Relaxed structures from a DFT study of these cases:
- tetrakis(dimethylamido)titanium adsorbed on Cu2O(100) with 5.6 bridging OH per nm² (a model of copper's native oxide)
- the reaction O-H* + Ti(NMe2)4 → O-Ti(NMe2)3* + HNMe2 (Ti(NMe2)4 = tetrakis(dimethylamido)titanium) on Cu2O(100) with 5.6 bridging OH per nm² (a model of copper's native oxide)
- the reaction Ti(NMe2)4 → Ti(NMe2)3* + NMe2* (with further changes of bonds; Ti(NMe2)4 = tetrakis(dimethylamido)titanium) on Cu2O(100) with 5.6 bridging OH per nm² (a model of copper's native oxide)

They can include metastable forms and reference structures, such as a clean host or a free molecule. Learned potentials proposed many of the starting structures, and made any amorphous part.

A slab (C8Cu64H40N4O40Ti), relaxed in r2SCAN+rVV10 with the first 56 atoms held:
157
Lattice="11.9648 0 0 0 11.9648 0 0 0 32.5" pbc="T T F"
H 2.984 0.804 6.008
H 8.967 0.816 6.012
H 5.975 3.802 6.002
H 11.955 3.81 6.005
H 2.991 6.791 6.003
H 8.97 6.787 6
H -0.001 9.783 6.015
H 5.982 9.79 6.003
O 5.976 2.989 6.521
O 11.957 2.994 6.521
O 2.989 5.976 6.522
O 8.971 5.975 6.521
O 5.98 8.975 6.521
O 11.962 8.967 6.53
O 2.984 11.954 6.526
O 8.966 11.963 6.525
Cu 1.565 0.014 7.71
Cu 4.402 0.014 7.711
Cu 7.549 0.019 7.712
Cu 10.384 0.017 7.71
Cu 1.411 3.013 7.706
Cu 4.558 3.011 7.706
Cu 7.394 3.013 7.707
Cu 10.54 3.014 7.707
Cu 1.57 6.001 7.706
Cu 4.406 5.999 7.708
Cu 7.552 5.999 7.706
Cu 10.388 6.001 7.708
Cu 1.416 8.988 7.714
Cu 4.563 8.997 7.706
Cu 7.397 8.995 7.708
Cu 10.542 8.988 7.713
O 5.975 0.001 8.656
O 2.984 2.988 8.651
O 8.967 2.99 8.653
O 5.98 5.982 8.652
O 11.962 5.983 8.652
O 2.992 8.972 8.655
O 8.968 8.971 8.656
O 11.957 11.963 8.655
Cu 2.983 1.487 9.714
Cu 5.978 1.505 9.71
Cu 8.969 1.488 9.714
Cu 11.958 1.503 9.708
Cu 2.985 4.491 9.708
Cu 5.98 4.481 9.716
Cu 8.97 4.493 9.71
Cu 11.96 4.482 9.714
Cu 2.989 7.469 9.715
Cu 5.978 7.486 9.708
Cu 8.969 7.469 9.718
Cu 11.961 7.485 9.71
Cu 2.986 10.476 9.71
Cu 5.977 10.464 9.718
Cu 8.969 10.476 9.71
Cu 11.958 10.46 9.715
O 6.003 2.991 10.789
O 11.957 2.988 10.788
O 2.971 5.977 10.788
O 8.929 5.978 10.794
O 0.018 8.97 10.794
O 5.996 8.971 10.79
O 2.992 11.962 10.79
O 8.969 11.962 10.79
Cu 1.455 5.972 11.831
Cu 1.493 2.971 11.852
Cu 4.516 2.984 11.864
Cu 7.487 2.993 11.875
Cu 10.475 2.991 11.878
Cu 4.45 5.983 11.878
Cu 7.442 5.98 11.878
Cu 10.426 5.973 11.857
Cu 1.515 8.983 11.868
Cu 4.518 8.976 11.881
Cu 7.489 8.962 11.864
Cu 10.493 8.957 11.87
Cu 1.506 11.953 11.869
Cu 4.486 11.961 11.86
Cu 7.485 11.962 11.871
Cu 10.466 11.95 11.856
O 5.982 0.002 12.928
O 3.007 2.957 12.904
O 8.98 2.994 12.949
O 5.943 5.988 12.946
O 11.928 5.963 12.907
O 3.018 9.004 12.937
O 8.991 8.955 12.929
O 0.001 11.941 12.92
Cu 11.963 4.371 13.839
Cu 2.866 4.522 13.846
Cu 2.871 7.415 13.844
Cu 3.026 1.413 13.887
Cu 9.01 1.411 13.879
Cu -0.001 1.548 13.865
Cu 6.028 1.569 13.881
Cu 6.014 4.399 13.869
Cu 8.974 4.568 13.899
Cu 8.98 7.388 13.89
Cu 0.005 7.545 13.85
Cu 6.052 7.578 13.865
Cu 0.025 10.377 13.878
Cu 6.06 10.402 13.881
Cu 9.016 10.533 13.87
Cu 3.03 10.579 13.881
O 2.608 5.968 14.929
O 3.019 0.016 15.094
O 6.029 2.984 15.068
O 11.954 2.962 15.053
O 8.926 5.981 15.093
O 6.118 8.989 15.072
O 11.95 8.957 15.054
O 9.008 11.95 15.059
H 0.832 2.955 15.525
H 6.983 8.986 15.502
H 3.853 0.019 15.582
H 6.863 2.992 15.555
H 9.732 5.98 15.625
H 0.792 8.931 15.586
H 9.835 11.952 15.557
H 3.092 5.953 15.8
H 5.516 5.695 16.038
H 11.826 6.015 16.093
H 2.852 8.483 16.329
H 3.95 3.804 16.628
H 4.115 9.623 16.748
H 5.254 7.272 16.805
H 0.961 4.893 16.873
C 5.212 6.195 16.974
H 2.41 10.071 17.007
C 0.216 5.663 17.082
C 3.135 9.244 17.075
H 11.263 8.143 17.281
N 3.876 5.789 17.374
C 3.794 4.347 17.572
H 11.334 5.19 17.602
H 5.963 5.926 17.733
N 0.783 6.744 17.848
H 2.815 4.063 17.972
C 11.761 7.754 18.18
H 4.558 3.996 18.282
Ti 2.607 6.861 18.411
N 3.19 8.665 18.402
H 0.267 8.592 18.701
H 10.982 7.343 18.84
H 4.578 10.025 19.216
C 3.579 9.609 19.417
H 2.881 10.458 19.469
H 4.747 6.358 20.071
N 2.652 6.298 20.225
H 3.599 9.124 20.394
H 0.62 6.127 20.668
C 3.968 6.101 20.796
H 4.127 5.058 21.105
C 1.589 5.971 21.142
H 1.647 4.922 21.47
H 4.119 6.733 21.683
H 1.635 6.594 22.047

A slab (C8Cu64H40N4O40Ti), relaxed in r2SCAN+rVV10 with the first 56 atoms held:
157
Lattice="11.9648 0 0 0 11.9648 0 0 0 32.5" pbc="T T F"
H 2.984 0.804 6.008
H 8.967 0.816 6.012
H 5.975 3.802 6.002
H 11.955 3.81 6.005
H 2.991 6.791 6.003
H 8.97 6.787 6
H -0.001 9.783 6.015
H 5.982 9.79 6.003
O 5.976 2.989 6.521
O 11.957 2.994 6.521
O 2.989 5.976 6.522
O 8.971 5.975 6.521
O 5.98 8.975 6.521
O 11.962 8.967 6.53
O 2.984 11.954 6.526
O 8.966 11.963 6.525
Cu 1.565 0.014 7.71
Cu 4.402 0.014 7.711
Cu 7.549 0.019 7.712
Cu 10.384 0.017 7.71
Cu 1.411 3.013 7.706
Cu 4.558 3.011 7.706
Cu 7.394 3.013 7.707
Cu 10.54 3.014 7.707
Cu 1.57 6.001 7.706
Cu 4.406 5.999 7.708
Cu 7.552 5.999 7.706
Cu 10.388 6.001 7.708
Cu 1.416 8.988 7.714
Cu 4.563 8.997 7.706
Cu 7.397 8.995 7.708
Cu 10.542 8.988 7.713
O 5.975 0.001 8.656
O 2.984 2.988 8.651
O 8.967 2.99 8.653
O 5.98 5.982 8.652
O 11.962 5.983 8.652
O 2.992 8.972 8.655
O 8.968 8.971 8.656
O 11.957 11.963 8.655
Cu 2.983 1.487 9.714
Cu 5.978 1.505 9.71
Cu 8.969 1.488 9.714
Cu 11.958 1.503 9.708
Cu 2.985 4.491 9.708
Cu 5.98 4.481 9.716
Cu 8.97 4.493 9.71
Cu 11.96 4.482 9.714
Cu 2.989 7.469 9.715
Cu 5.978 7.486 9.708
Cu 8.969 7.469 9.718
Cu 11.961 7.485 9.71
Cu 2.986 10.476 9.71
Cu 5.977 10.464 9.718
Cu 8.969 10.476 9.71
Cu 11.958 10.46 9.715
O 0.009 2.99 10.79
O 5.988 2.991 10.791
O 2.956 5.976 10.786
O 8.89 5.978 10.791
O 6.038 8.971 10.786
O 11.955 8.973 10.789
O 2.965 11.96 10.792
O 9.03 11.962 10.795
Cu 1.428 5.976 11.815
Cu 1.5 8.978 11.835
Cu 4.541 8.955 11.842
Cu 4.487 11.954 11.828
Cu 1.501 0.022 11.908
Cu 7.528 0.001 11.853
Cu 10.506 0.032 11.901
Cu 1.499 2.963 11.871
Cu 4.499 2.969 11.867
Cu 7.481 2.978 11.863
Cu 10.488 2.998 11.872
Cu 4.428 5.964 11.885
Cu 7.405 5.966 11.879
Cu 10.384 5.984 11.853
Cu 7.523 8.977 11.872
Cu 10.488 8.973 11.893
O 6.002 -0.001 12.877
O 3.006 2.918 12.93
O 8.983 2.979 12.925
O 11.894 6.003 12.885
O 3.023 8.951 12.867
O 0.021 0.075 13.003
O 5.915 5.963 12.963
O 9.002 8.975 12.969
Cu 3.087 1.321 13.843
Cu 2.832 4.512 13.821
Cu 2.829 7.391 13.807
Cu 0.018 7.581 13.832
Cu 6.068 10.401 13.838
Cu 9.011 1.419 13.889
Cu 6.005 1.553 13.859
Cu 5.97 4.375 13.888
Cu 11.934 4.441 13.857
Cu 8.88 4.55 13.871
Cu 8.888 7.384 13.883
Cu 6.042 7.555 13.87
Cu 0.059 10.437 13.898
Cu 3.091 10.486 13.855
Cu 9.03 10.56 13.896
Cu 0.062 1.636 13.977
O 2.533 5.959 14.905
O 0.08 8.988 15.048
O 6.105 8.995 15.038
O 9.019 0.011 15.088
O 5.983 2.949 15.075
O 11.92 3.083 15.111
O 8.726 5.961 15.057
O 3.15 11.876 15.059
H 0.944 8.957 15.481
H 6.956 8.992 15.495
H 4.012 11.876 15.496
H 9.853 0.02 15.575
H 6.821 2.954 15.554
H 0.69 3.24 15.738
H 3.051 5.983 15.748
H 9.48 5.956 15.658
H 3.548 3.276 16.211
H 2.488 1.865 16.307
H 11.177 6.79 16.343
H 5.503 5.738 16.421
H 4.355 7.959 16.383
H 11.465 5.062 16.648
C 2.902 2.704 16.883
C 11.35 6.035 17.131
C 3.813 7.675 17.296
H 2.822 8.13 17.256
N 1.839 3.531 17.427
C 5.01 5.593 17.396
N 3.703 6.228 17.422
H 0.414 1.983 17.635
H 4.931 4.515 17.558
H 3.533 2.261 17.673
H 10.453 6.008 17.772
N 0.563 6.374 17.893
H 0.29 8.47 17.863
Ti 2.132 5.326 18.109
H 4.359 8.107 18.147
C 0.927 2.741 18.244
H 5.675 6.011 18.165
C 0.436 7.645 18.574
H 0.154 3.378 18.685
H 1.449 2.223 19.061
H 1.328 7.855 19.17
H 11.536 7.646 19.255
H 4.437 5.06 19.975
N 2.339 5.19 20.011
H 0.285 5.297 20.424
C 3.61 5.053 20.687
C 1.234 5.154 20.944
H 3.665 4.113 21.257
H 3.777 5.874 21.401
H 1.187 4.195 21.481
H 1.327 5.946 21.703

A slab (C8Cu64H40N4O40Ti), relaxed in r2SCAN+rVV10 with the first 56 atoms held:
157
Lattice="11.9648 0 0 0 11.9648 0 0 0 32.5" pbc="T T F"
H 2.984 0.804 6.008
H 8.967 0.816 6.012
H 5.975 3.802 6.002
H 11.955 3.81 6.005
H 2.991 6.791 6.003
H 8.97 6.787 6
H -0.001 9.783 6.015
H 5.982 9.79 6.003
O 5.976 2.989 6.521
O 11.957 2.994 6.521
O 2.989 5.976 6.522
O 8.971 5.975 6.521
O 5.98 8.975 6.521
O 11.962 8.967 6.53
O 2.984 11.954 6.526
O 8.966 11.963 6.525
Cu 1.565 0.014 7.71
Cu 4.402 0.014 7.711
Cu 7.549 0.019 7.712
Cu 10.384 0.017 7.71
Cu 1.411 3.013 7.706
Cu 4.558 3.011 7.706
Cu 7.394 3.013 7.707
Cu 10.54 3.014 7.707
Cu 1.57 6.001 7.706
Cu 4.406 5.999 7.708
Cu 7.552 5.999 7.706
Cu 10.388 6.001 7.708
Cu 1.416 8.988 7.714
Cu 4.563 8.997 7.706
Cu 7.397 8.995 7.708
Cu 10.542 8.988 7.713
O 5.975 0.001 8.656
O 2.984 2.988 8.651
O 8.967 2.99 8.653
O 5.98 5.982 8.652
O 11.962 5.983 8.652
O 2.992 8.972 8.655
O 8.968 8.971 8.656
O 11.957 11.963 8.655
Cu 2.983 1.487 9.714
Cu 5.978 1.505 9.71
Cu 8.969 1.488 9.714
Cu 11.958 1.503 9.708
Cu 2.985 4.491 9.708
Cu 5.98 4.481 9.716
Cu 8.97 4.493 9.71
Cu 11.96 4.482 9.714
Cu 2.989 7.469 9.715
Cu 5.978 7.486 9.708
Cu 8.969 7.469 9.718
Cu 11.961 7.485 9.71
Cu 2.986 10.476 9.71
Cu 5.977 10.464 9.718
Cu 8.969 10.476 9.71
Cu 11.958 10.46 9.715
O 2.945 0.002 10.786
O 5.888 2.991 10.792
O 11.934 2.984 10.786
O 3.013 5.98 10.79
O 8.989 5.979 10.792
O 0.028 8.965 10.791
O 6.017 8.972 10.788
O 9.022 11.961 10.794
Cu 4.456 0.042 11.828
Cu 7.503 0.031 11.832
Cu 7.398 2.986 11.836
Cu 10.403 2.954 11.806
Cu 7.526 8.973 11.843
Cu 1.43 3.05 11.897
Cu 4.403 3.069 11.888
Cu 1.538 5.952 11.885
Cu 4.503 6.003 11.872
Cu 7.496 5.975 11.864
Cu 10.489 5.959 11.86
Cu 1.53 8.948 11.854
Cu 10.517 8.941 11.88
Cu 4.527 8.993 11.861
Cu 10.498 11.849 11.898
Cu 1.485 11.9 11.898
O 5.975 0.09 12.858
O 8.907 2.956 12.879
O 0.026 5.866 12.923
O 6.006 5.997 12.939
O 3.028 9.002 12.918
O 9.016 8.96 12.931
O 2.91 3.186 12.974
O 0.021 11.753 12.995
Cu 8.899 1.384 13.842
Cu 11.723 1.384 13.848
Cu 3.031 1.576 13.841
Cu 11.681 4.269 13.791
Cu 8.917 4.532 13.837
Cu 6.106 7.619 13.809
Cu 6.066 10.487 13.804
Cu 3.061 10.621 13.804
Cu 5.964 1.632 13.858
Cu 6.01 4.421 13.887
Cu 3.117 4.747 13.937
Cu 0.14 7.409 13.902
Cu 3.199 7.449 13.886
Cu 8.972 7.38 13.866
Cu 8.938 10.538 13.868
Cu 0.219 10.216 13.995
O 11.333 2.828 14.921
O 3.079 0.115 14.959
O 8.89 5.949 15.035
O 6.159 9.065 14.978
O 5.935 3.015 15.091
O 0.239 8.767 15.124
O 8.838 11.948 15.06
O 3.392 6.128 15.191
H 4.325 5.997 15.421
H 7.015 9.088 15.427
H 3.906 0.125 15.457
H 9.635 0.004 15.603
H 6.743 2.996 15.618
H 9.691 5.931 15.575
H 11.922 2.846 15.685
H 1.013 8.593 15.717
H 1.801 3.428 15.795
H 11.731 5.242 15.965
H 3.988 8.673 16.106
H 2.915 10.054 16.323
H 6.38 5.751 16.495
H 5.572 7.33 16.549
C 3.301 9.147 16.813
C 1.876 3.668 16.875
C 0.101 5.318 17.02
H 2.919 3.487 17.143
C 5.813 6.446 17.143
N 1.502 5.027 17.155
N 2.209 8.259 17.183
H 1.257 2.944 17.433
H 11.853 6.339 17.35
H 11.44 4.629 17.61
Ti 2.761 6.391 17.579
H 0.875 9.85 17.577
N 4.628 5.84 17.703
H 3.891 9.484 17.683
H 6.515 6.77 17.93
H 5.463 3.925 18.02
C 1.29 8.96 18.072
H 0.457 8.316 18.355
C 4.978 4.742 18.579
H 1.786 9.297 18.994
H 4.091 4.334 19.067
H 5.679 5.06 19.366
N 2.392 6.397 19.465
H 0.951 4.898 19.65
H 3.848 7.902 19.656
C 1.541 5.566 20.277
C 3.219 7.26 20.279
H 0.851 6.167 20.89
H 3.885 6.68 20.936
H 2.614 7.913 20.927
H 2.127 4.949 20.978

A slab (C8Cu64H40N4O40Ti), relaxed in r2SCAN+rVV10 with the first 56 atoms held:
157
Lattice="11.9648 0 0 0 11.9648 0 0 0 32.5" pbc="T T F"
H 2.984 0.804 6.008
H 8.967 0.816 6.012
H 5.975 3.802 6.002
H 11.955 3.81 6.005
H 2.991 6.791 6.003
H 8.97 6.787 6
H -0.001 9.783 6.015
H 5.982 9.79 6.003
O 5.976 2.989 6.521
O 11.957 2.994 6.521
O 2.989 5.976 6.522
O 8.971 5.975 6.521
O 5.98 8.975 6.521
O 11.962 8.967 6.53
O 2.984 11.954 6.526
O 8.966 11.963 6.525
Cu 1.565 0.014 7.71
Cu 4.402 0.014 7.711
Cu 7.549 0.019 7.712
Cu 10.384 0.017 7.71
Cu 1.411 3.013 7.706
Cu 4.558 3.011 7.706
Cu 7.394 3.013 7.707
Cu 10.54 3.014 7.707
Cu 1.57 6.001 7.706
Cu 4.406 5.999 7.708
Cu 7.552 5.999 7.706
Cu 10.388 6.001 7.708
Cu 1.416 8.988 7.714
Cu 4.563 8.997 7.706
Cu 7.397 8.995 7.708
Cu 10.542 8.988 7.713
O 5.975 0.001 8.656
O 2.984 2.988 8.651
O 8.967 2.99 8.653
O 5.98 5.982 8.652
O 11.962 5.983 8.652
O 2.992 8.972 8.655
O 8.968 8.971 8.656
O 11.957 11.963 8.655
Cu 2.983 1.487 9.714
Cu 5.978 1.505 9.71
Cu 8.969 1.488 9.714
Cu 11.958 1.503 9.708
Cu 2.985 4.491 9.708
Cu 5.98 4.481 9.716
Cu 8.97 4.493 9.71
Cu 11.96 4.482 9.714
Cu 2.989 7.469 9.715
Cu 5.978 7.486 9.708
Cu 8.969 7.469 9.718
Cu 11.961 7.485 9.71
Cu 2.986 10.476 9.71
Cu 5.977 10.464 9.718
Cu 8.969 10.476 9.71
Cu 11.958 10.46 9.715
O 0.004 2.988 10.79
O 6.003 2.99 10.789
O 2.982 5.979 10.786
O 8.922 5.977 10.792
O 0.012 8.97 10.792
O 5.984 8.97 10.79
O 2.982 11.962 10.792
O 8.981 11.962 10.792
Cu 1.465 5.961 11.822
Cu 10.425 5.953 11.846
Cu 1.503 0.006 11.883
Cu 10.474 0.007 11.866
Cu 1.505 2.967 11.858
Cu 4.519 2.975 11.868
Cu 7.49 2.984 11.87
Cu 10.487 2.985 11.878
Cu 4.459 5.978 11.877
Cu 7.439 5.971 11.882
Cu 1.503 9.006 11.872
Cu 4.508 8.993 11.883
Cu 7.483 8.957 11.856
Cu 10.477 8.957 11.853
Cu 7.489 11.949 11.866
Cu 4.48 11.953 11.858
O 0.003 0.017 12.944
O 3.014 2.951 12.915
O 8.986 2.982 12.941
O 11.934 5.928 12.888
O 8.982 8.95 12.922
O 3.006 9.06 12.936
O 5.981 11.933 12.918
O 5.943 5.968 12.955
Cu 2.885 4.541 13.822
Cu 11.898 7.518 13.81
Cu 3.044 1.413 13.909
Cu 9.007 1.405 13.879
Cu 6.039 1.535 13.87
Cu 0.037 1.58 13.905
Cu 0.027 4.375 13.873
Cu 6.026 4.373 13.865
Cu 8.989 4.553 13.893
Cu 8.996 7.373 13.873
Cu 2.877 7.482 13.851
Cu 6.079 7.553 13.875
Cu 6.09 10.374 13.88
Cu 11.906 10.39 13.856
Cu 9.013 10.532 13.859
Cu 3.043 10.6 13.927
O 2.642 6.004 14.884
O 11.804 8.939 14.992
O 3.047 0.033 15.139
O 6.053 2.949 15.056
O 0.049 2.987 15.107
O 8.969 5.969 15.084
O 6.187 8.963 15.073
O 9.004 11.945 15.059
H 6.89 2.955 15.539
H 7.068 8.962 15.472
H 3.886 0.042 15.617
H 0.903 2.997 15.56
H 9.792 5.968 15.59
H 0.616 8.924 15.564
H 9.831 11.944 15.556
H 3.113 5.985 15.772
H 5.484 5.449 16.071
H 3.763 3.789 16.426
H 0.904 6.457 16.398
H 4.194 9.713 16.573
H 1.693 10.26 16.65
H 5.393 7.015 16.87
C 5.195 5.951 17.01
H 11.858 5.183 17.078
C 0.244 6.216 17.24
H 11.336 6.886 17.182
N 3.792 5.713 17.314
C 3.516 4.283 17.379
H 2.459 4.109 17.599
C 4.011 9.431 17.619
C 1.63 9.741 17.621
H 0.666 9.235 17.705
H 5.86 5.567 17.798
N 2.716 8.804 17.796
H 4.819 8.755 17.914
H 4.116 3.784 18.155
H 4.097 10.334 18.243
Ti 2.716 6.993 18.378
H 1.662 10.531 18.387
N 0.935 6.354 18.508
H 11.753 4.938 19.568
C 0.119 5.985 19.638
H 11.178 6.606 19.698
H 3.458 4.934 20.126
N 3.398 7.036 20.151
H 3.447 9.097 20.491
H 0.679 6.11 20.564
C 3.723 5.772 20.778
H 4.796 5.692 21.005
C 3.704 8.166 20.995
H 4.772 8.197 21.26
H 3.176 5.643 21.723
H 3.14 8.121 21.939

A slab (C8Cu64H40N4O40Ti), relaxed in r2SCAN+rVV10 with the first 56 atoms held:
157
Lattice="11.9648 0 0 0 11.9648 0 0 0 32.5" pbc="T T F"
H 2.984 0.804 6.008
H 8.967 0.816 6.012
H 5.975 3.802 6.002
H 11.955 3.81 6.005
H 2.991 6.791 6.003
H 8.97 6.787 6
H -0.001 9.783 6.015
H 5.982 9.79 6.003
O 5.976 2.989 6.521
O 11.957 2.994 6.521
O 2.989 5.976 6.522
O 8.971 5.975 6.521
O 5.98 8.975 6.521
O 11.962 8.967 6.53
O 2.984 11.954 6.526
O 8.966 11.963 6.525
Cu 1.565 0.014 7.71
Cu 4.402 0.014 7.711
Cu 7.549 0.019 7.712
Cu 10.384 0.017 7.71
Cu 1.411 3.013 7.706
Cu 4.558 3.011 7.706
Cu 7.394 3.013 7.707
Cu 10.54 3.014 7.707
Cu 1.57 6.001 7.706
Cu 4.406 5.999 7.708
Cu 7.552 5.999 7.706
Cu 10.388 6.001 7.708
Cu 1.416 8.988 7.714
Cu 4.563 8.997 7.706
Cu 7.397 8.995 7.708
Cu 10.542 8.988 7.713
O 5.975 0.001 8.656
O 2.984 2.988 8.651
O 8.967 2.99 8.653
O 5.98 5.982 8.652
O 11.962 5.983 8.652
O 2.992 8.972 8.655
O 8.968 8.971 8.656
O 11.957 11.963 8.655
Cu 2.983 1.487 9.714
Cu 5.978 1.505 9.71
Cu 8.969 1.488 9.714
Cu 11.958 1.503 9.708
Cu 2.985 4.491 9.708
Cu 5.98 4.481 9.716
Cu 8.97 4.493 9.71
Cu 11.96 4.482 9.714
Cu 2.989 7.469 9.715
Cu 5.978 7.486 9.708
Cu 8.969 7.469 9.718
Cu 11.961 7.485 9.71
Cu 2.986 10.476 9.71
Cu 5.977 10.464 9.718
Cu 8.969 10.476 9.71
Cu 11.958 10.46 9.715
O 5.946 2.99 10.794
O 11.961 2.989 10.785
O 3.013 5.976 10.786
O 8.961 5.978 10.793
O 5.983 8.971 10.791
O 11.957 8.971 10.791
O 2.989 11.963 10.788
O 8.99 11.962 10.794
Cu 7.454 2.982 11.845
Cu 10.449 2.986 11.829
Cu 1.472 2.995 11.881
Cu 4.463 2.99 11.887
Cu 1.525 5.998 11.858
Cu 4.494 5.971 11.873
Cu 7.476 5.974 11.877
Cu 10.464 6.01 11.851
Cu 1.486 8.964 11.861
Cu 4.493 8.963 11.868
Cu 7.475 8.965 11.865
Cu 10.475 8.964 11.879
Cu 1.513 11.941 11.879
Cu 10.483 11.935 11.874
Cu 4.483 11.96 11.858
Cu 7.493 11.954 11.862
O 8.958 2.981 12.903
O 0.015 6.046 12.894
O 2.987 8.956 12.921
O 8.973 8.959 12.936
O 0.02 11.901 12.943
O 5.985 11.947 12.916
O 2.963 3 12.954
O 5.983 5.976 12.951
Cu 11.881 1.529 13.849
Cu 11.828 4.455 13.791
Cu 3.015 1.404 13.863
Cu 8.98 1.406 13.857
Cu 6.062 1.552 13.865
Cu 6.062 4.393 13.88
Cu 3.045 4.576 13.893
Cu 8.966 4.556 13.861
Cu 3.047 7.397 13.885
Cu 8.946 7.388 13.885
Cu 0.029 7.58 13.897
Cu 6.007 7.555 13.888
Cu 0.032 10.341 13.909
Cu 6.007 10.381 13.874
Cu 3.036 10.525 13.87
Cu 8.964 10.535 13.876
O 11.577 3.005 14.882
O 6.122 2.965 15.055
O 3.097 5.993 15.088
O 8.881 5.967 15.065
O 0.01 8.952 15.136
O 5.988 8.975 15.076
O 3.067 11.945 15.053
O 8.923 11.956 15.056
H 6.979 2.961 15.502
H 3.959 6.002 15.526
H 3.924 11.952 15.5
H 9.668 5.975 15.624
H 0.842 8.95 15.626
H 6.809 8.977 15.584
H 9.73 11.943 15.585
H 11.957 3.126 15.781
H 11.698 5.549 16.072
H 0.352 11.903 16.16
H 3.886 3.641 16.347
H 3.031 2.106 16.542
H 11.087 1.079 16.746
H 9.901 3.861 16.821
H 1.318 5.432 16.83
C 0.251 5.331 17.027
C 11.838 0.35 17.067
C 3.607 2.867 17.077
H 4.547 2.408 17.421
N 11.899 4.004 17.507
H 2.389 11.569 17.536
H 11.324 11.481 17.571
H 11.904 6.109 17.742
C 10.476 3.839 17.76
N 0.838 0.982 17.928
H 10.275 2.876 18.241
N 2.84 3.417 18.173
H 3.812 5.284 18.245
C 1.865 0.065 18.385
H 10.087 4.629 18.418
Ti 1.073 2.785 18.494
C 3.57 4.429 18.896
H 2.608 0.592 18.994
H 1.441 11.225 19.004
H 4.523 4.04 19.284
H 2.989 4.804 19.74
H 0.543 5.036 20.132
N 0.633 2.949 20.349
H 0.579 0.924 20.871
C 0.436 4.268 20.905
C 0.432 1.905 21.325
H 11.398 4.377 21.344
H 11.38 1.935 21.744
H 1.165 4.491 21.699
H 1.133 2.001 22.168

A slab (C8Cu64H40N4O40Ti), relaxed in r2SCAN+rVV10 with the first 56 atoms held:
157
Lattice="11.9648 0 0 0 11.9648 0 0 0 32.5" pbc="T T F"
H 2.984 0.804 6.008
H 8.967 0.816 6.012
H 5.975 3.802 6.002
H 11.955 3.81 6.005
H 2.991 6.791 6.003
H 8.97 6.787 6
H -0.001 9.783 6.015
H 5.982 9.79 6.003
O 5.976 2.989 6.521
O 11.957 2.994 6.521
O 2.989 5.976 6.522
O 8.971 5.975 6.521
O 5.98 8.975 6.521
O 11.962 8.967 6.53
O 2.984 11.954 6.526
O 8.966 11.963 6.525
Cu 1.565 0.014 7.71
Cu 4.402 0.014 7.711
Cu 7.549 0.019 7.712
Cu 10.384 0.017 7.71
Cu 1.411 3.013 7.706
Cu 4.558 3.011 7.706
Cu 7.394 3.013 7.707
Cu 10.54 3.014 7.707
Cu 1.57 6.001 7.706
Cu 4.406 5.999 7.708
Cu 7.552 5.999 7.706
Cu 10.388 6.001 7.708
Cu 1.416 8.988 7.714
Cu 4.563 8.997 7.706
Cu 7.397 8.995 7.708
Cu 10.542 8.988 7.713
O 5.975 0.001 8.656
O 2.984 2.988 8.651
O 8.967 2.99 8.653
O 5.98 5.982 8.652
O 11.962 5.983 8.652
O 2.992 8.972 8.655
O 8.968 8.971 8.656
O 11.957 11.963 8.655
Cu 2.983 1.487 9.714
Cu 5.978 1.505 9.71
Cu 8.969 1.488 9.714
Cu 11.958 1.503 9.708
Cu 2.985 4.491 9.708
Cu 5.98 4.481 9.716
Cu 8.97 4.493 9.71
Cu 11.96 4.482 9.714
Cu 2.989 7.469 9.715
Cu 5.978 7.486 9.708
Cu 8.969 7.469 9.718
Cu 11.961 7.485 9.71
Cu 2.986 10.476 9.71
Cu 5.977 10.464 9.718
Cu 8.969 10.476 9.71
Cu 11.958 10.46 9.715
O 0.071 2.994 10.785
O 5.883 2.99 10.799
O 2.984 5.97 10.779
O 9.009 5.979 10.794
O 6.051 8.972 10.786
O 11.923 8.972 10.782
O 3.004 11.959 10.798
O 8.932 11.962 10.798
Cu 10.446 0.026 11.847
Cu 7.437 3.021 11.785
Cu 10.499 3.032 11.789
Cu 4.489 5.984 11.83
Cu 1.478 8.988 11.809
Cu 4.543 8.965 11.828
Cu 1.48 11.962 11.811
Cu 7.436 0.006 11.88
Cu 1.511 2.912 11.933
Cu 1.517 6.006 11.88
Cu 7.504 6.008 11.851
Cu 10.503 6.047 11.873
Cu 7.525 8.989 11.887
Cu 10.472 9.004 11.904
Cu 4.492 11.929 11.865
Cu 4.453 2.879 11.97
O 8.972 3.066 12.805
O 3.005 8.917 12.818
O 0.002 0.079 12.888
O 5.986 6.034 12.892
O 5.945 0.011 12.977
O 0.035 6.103 12.954
O 8.998 9.009 12.994
O 2.961 2.78 13.058
Cu 8.97 1.497 13.773
Cu 6.189 1.608 13.848
Cu 11.825 1.678 13.795
Cu 3.1 4.479 13.799
Cu 6.159 4.464 13.821
Cu 11.83 4.515 13.845
Cu 9.02 4.621 13.798
Cu 3.076 7.346 13.774
Cu 0.094 10.456 13.815
Cu 9.02 7.42 13.909
Cu 6.094 7.583 13.874
Cu 0.159 7.652 13.942
Cu 6.067 10.389 13.905
Cu 8.961 10.613 13.883
Cu 3.158 10.282 14.016
Cu 2.728 2.196 14.802
O 8.87 0.115 15.006
O 6.365 3.053 14.991
O 11.601 3.086 14.993
O 3.18 5.921 14.955
O 0.168 9.103 15.047
H 3.698 0.295 15.13
O 9.017 5.979 15.066
O 6.182 8.97 15.097
H 7.266 3.077 15.343
H 4.045 5.936 15.386
H 9.853 5.962 15.549
H 7.06 8.966 15.501
O 3.37 11.403 15.455
H 9.642 0.133 15.584
H 0.378 3.092 15.614
H 0.957 9.259 15.664
H 0.285 0.235 15.849
H 3.93 9.078 16.151
H 4.911 1.461 16.535
H 2.878 7.703 16.516
N 2.806 1.803 16.658
H 4.475 3.154 16.719
C 11.737 0.162 16.821
H 11.055 11.261 16.755
H 11.14 1.082 16.934
C 3.192 8.697 16.859
C 4.204 2.136 17.021
N 2.041 9.584 16.983
H 2.154 3.776 17.169
Ti 2.462 11.572 17.23
H 0.904 2.505 17.298
C 1.963 2.726 17.435
H 5.197 10.603 17.358
H 0.952 7.935 17.724
H 3.703 8.559 17.827
N 0.723 11.957 17.889
C 1.135 8.993 17.963
H 0.171 9.5 17.96
H 4.343 2.054 18.107
C 5.102 11.013 18.365
H 2.167 2.622 18.511
H 5.833 11.827 18.473
N 3.758 11.502 18.605
H 1.544 9.026 18.987
H 5.372 10.225 19.081
H 11.209 11.26 19.211
C 0.104 11.944 19.19
H 11.699 0.978 19.468
C 3.614 0.114 19.922
H 2.65 0.611 20.034
H 0.805 11.611 19.955
H 4.394 0.867 20.107
H 3.702 11.317 20.709
